Relaxed crystal structures

KVO(SO4)2 (P212121), relaxed in r2SCAN:
{"group": "P2_12_12_1", "cell": {"a": 4.94, "b": 8.849, "c": 16.316}, "sites": [["K", "4a", 0.2725, 0.0795, 0.0534], ["V", "4a", 0.2426, 0.8413, 0.8041], ["S", "4a", 0.2513, 0.2412, 0.8084], ["S", "4a", 0.2401, 0.6229, 0.0737], ["O", "4a", -0.0392, 0.1535, 0.2296], ["O", "4a", 0.0304, 0.0803, 0.3886], ["O", "4a", -0.0161, 0.3214, 0.7948], ["O", "4a", 0.0591, 0.4198, 0.642], ["O", "4a", 0.2403, 0.6732, 0.8312], ["O", "4a", 0.2566, 0.7814, 0.0569], ["O", "4a", 0.2977, 0.2372, 0.8958], ["O", "4a", 0.2559, 0.0982, 0.7653], ["O", "4a", 0.216, 0.4806, 0.5068]]}

Na5VO4F2 (P21), relaxed in r2SCAN:
{"group": "P2_1", "cell": {"a": 7.432, "b": 4.799, "c": 9.835, "beta": 101.59}, "sites": [["Na", "2a", 0.8075, 0.9714, 0.7248], ["Na", "2a", 0.1461, 0.9722, 0.0437], ["Na", "2a", 0.6289, 0.985, 0.0554], ["Na", "2a", 0.9793, 0.9831, 0.3936], ["Na", "2a", 0.469, 0.9836, 0.3965], ["V", "2a", 0.3073, 0.0438, 0.7185], ["O", "2a", 0.3075, 0.3962, 0.7166], ["O", "2a", 0.6448, 0.4583, 0.1071], ["O", "2a", 0.9127, 0.4559, 0.3675], ["O", "2a", 0.52, 0.4548, 0.3685], ["F", "2a", 0.8059, 0.4671, 0.7263], ["F", "2a", 0.1446, 0.4692, 0.0512]]}

Na5VO4F2 (P21), relaxed in r2SCAN:
{"group": "P2_1", "cell": {"a": 6.319, "b": 4.849, "c": 11.266, "beta": 90.25}, "sites": [["Na", "2a", 0.3296, 0.9857, 0.9905], ["Na", "2a", 0.8381, 0.9866, 0.1546], ["Na", "2a", 0.3386, 0.988, 0.331], ["Na", "2a", 0.831, 0.9734, 0.5091], ["Na", "2a", 0.319, 0.9736, 0.6781], ["V", "2a", 0.8223, 0.0426, 0.8354], ["O", "2a", 0.8201, 0.3908, 0.8375], ["O", "2a", 0.3106, 0.4499, 0.0366], ["O", "2a", 0.9123, 0.4552, 0.1636], ["O", "2a", 0.3093, 0.4571, 0.2947], ["F", "2a", 0.8207, 0.469, 0.4996], ["F", "2a", 0.3184, 0.4673, 0.6702]]}

Al2VO4(PO4) (P21212), relaxed in r2SCAN:
{"group": "P2_12_12", "cell": {"a": 7.313, "b": 7.201, "c": 7.43}, "sites": [["Al", "4c", 0.2013, 0.2645, 0.7366], ["V", "2a", 0, 0, 0.0335], ["P", "2b", 0, 0.5, 0.4356], ["O", "4c", 0.0484, 0.1846, 0.8997], ["O", "4c", 0.1812, 0.9506, 0.1684], ["O", "4c", 0.92, 0.6561, 0.5508], ["O", "4c", 0.8495, 0.4174, 0.3175]]}

Na5VO4F2 (P21/c), relaxed in r2SCAN:
{"group": "P2_1/c", "cell": {"a": 6.317, "b": 4.847, "c": 22.541, "beta": 90.24}, "sites": [["Na", "4e", 0.3295, 0.2645, 0.2453], ["Na", "4e", 0.8378, 0.2655, 0.3273], ["Na", "4e", 0.3383, 0.2668, 0.4155], ["Na", "4e", 0.8308, 0.2518, 0.0045], ["Na", "4e", 0.3191, 0.2522, 0.0891], ["V", "4e", 0.8224, 0.3216, 0.1677], ["O", "4e", 0.8203, 0.6699, 0.1688], ["O", "4e", 0.3106, 0.7289, 0.2684], ["O", "4e", 0.9121, 0.7342, 0.3318], ["O", "4e", 0.3091, 0.7362, 0.3974], ["F", "4e", 0.8207, 0.7495, 0.9998], ["F", "4e", 0.3186, 0.7466, 0.0851]]}

Na5VO4F2 (P21), relaxed in r2SCAN:
{"group": "P2_1", "cell": {"a": 6.569, "b": 4.957, "c": 9.782, "beta": 99.42}, "sites": [["Na", "2a", 0.6432, 0.9541, 0.074], ["Na", "2a", 0.1421, 0.97, 0.0893], ["Na", "2a", 0.9443, 0.4862, 0.2511], ["Na", "2a", 0.4247, 0.4859, 0.2548], ["Na", "2a", 0.7762, 0.489, 0.5905], ["V", "2a", 0.7179, 0.0356, 0.3737], ["O", "2a", 0.7169, 0.3731, 0.3779], ["O", "2a", 0.9081, 0.9533, 0.274], ["O", "2a", 0.4782, 0.9497, 0.2777], ["O", "2a", 0.7643, 0.9393, 0.5442], ["F", "2a", 0.3481, 0.9715, 0.9295], ["F", "2a", 0.8566, 0.9677, 0.9131]]}
